Relaxed structures from a DFT study of Re on Ta's site in TaN (P-6m2)

They can include metastable forms and reference structures, such as a clean host or a free molecule. Learned potentials proposed many of the starting structures, and made any amorphous part.

A periodic cell (N48ReTa47), relaxed in PBEsol:
96
Lattice="0 -10.1294 0 -8.7723 5.0647 0 0 0 -11.4834" pbc="T T T"
N 0 -8.448 -10.055
N -4.39 -5.912 -10.053
N -1.456 -5.906 -10.055
N -5.847 -3.383 -10.055
N -2.918 -3.373 -10.055
N -7.31 -0.84 -10.053
N -4.392 -0.841 -10.055
N -1.458 -0.847 -10.053
N -8.766 1.692 -10.061
N -5.854 1.692 -10.061
N -2.93 1.692 -10.055
N -7.31 4.213 -10.061
Ta -4.389 -7.593 -8.616
Ta -1.462 -7.597 -8.615
Ta -5.846 -5.07 -8.616
Ta -2.922 -5.064 -8.615
Ta -7.31 -2.535 -8.615
Ta -4.386 -2.533 -8.615
Ta -1.459 -2.528 -8.616
Ta -8.767 0 -8.616
Ta -5.853 0 -8.616
Ta -2.926 0.001 -8.615
Ta -0.002 -0.005 -8.616
Ta -7.31 2.532 -8.617
N 0 -8.444 -7.18
N -4.386 -5.909 -7.177
N -1.46 -5.908 -7.18
N -5.848 -3.379 -7.18
N -2.922 -3.376 -7.18
N -7.31 -0.845 -7.177
N -4.388 -0.843 -7.18
N -1.462 -0.844 -7.177
N -8.767 1.691 -7.185
N -5.854 1.691 -7.185
N -2.926 1.689 -7.18
N -7.31 4.214 -7.185
Ta -1.462 -7.597 -5.743
Ta -5.848 -5.067 -5.743
Ta -2.922 -5.064 -5.743
Ta -7.31 -2.535 -5.743
Ta -4.386 -2.533 -5.743
Ta -1.46 -2.531 -5.743
Ta -8.77 0.001 -5.743
Ta -5.85 0.001 -5.743
Ta -2.926 0.001 -5.743
Ta 0 -0.002 -5.743
Ta -7.31 2.532 -5.742
Ta -4.388 2.533 -5.743
N 0 -8.444 -4.306
N -4.386 -5.909 -4.308
N -1.46 -5.908 -4.305
N -5.848 -3.379 -4.305
N -2.922 -3.376 -4.305
N -7.31 -0.845 -4.308
N -4.388 -0.843 -4.305
N -1.462 -0.844 -4.308
N -8.766 1.691 -4.3
N -5.854 1.691 -4.3
N -2.926 1.689 -4.306
N -7.31 4.214 -4.3
Ta -4.389 -7.593 -2.87
Ta -1.462 -7.597 -2.87
Ta -5.846 -5.07 -2.87
Ta -2.922 -5.064 -2.87
Ta -7.31 -2.535 -2.87
Ta -4.386 -2.533 -2.87
Ta -1.459 -2.528 -2.87
Ta -8.767 0 -2.87
Ta -5.853 0 -2.87
Ta -2.926 0.001 -2.87
Ta -0.002 -0.005 -2.87
Ta -7.31 2.532 -2.867
N 0 -8.448 -1.43
N -4.39 -5.911 -1.432
N -1.456 -5.906 -1.43
N -5.848 -3.383 -1.43
N -2.918 -3.373 -1.43
N -7.31 -0.839 -1.432
N -4.392 -0.841 -1.43
N -1.458 -0.847 -1.432
N -8.766 1.692 -1.424
N -5.854 1.692 -1.425
N -2.93 1.692 -1.43
N -7.31 4.213 -1.424
Ta -1.462 -7.597 -0.001
Ta -5.858 -5.075 -0.001
Ta -2.923 -5.064 -0.001
Ta -7.31 -2.534 -0.001
Ta -4.386 -2.533 -0.001
Ta -1.448 -2.537 -0.001
Ta -8.769 0.014 -0.001
Ta -5.852 0.014 -0.001
Ta -2.925 0 -0.001
Re -7.31 2.532 -0.001
Ta -4.4 2.528 -0.001
Ta -8.762 5.054 -0.001
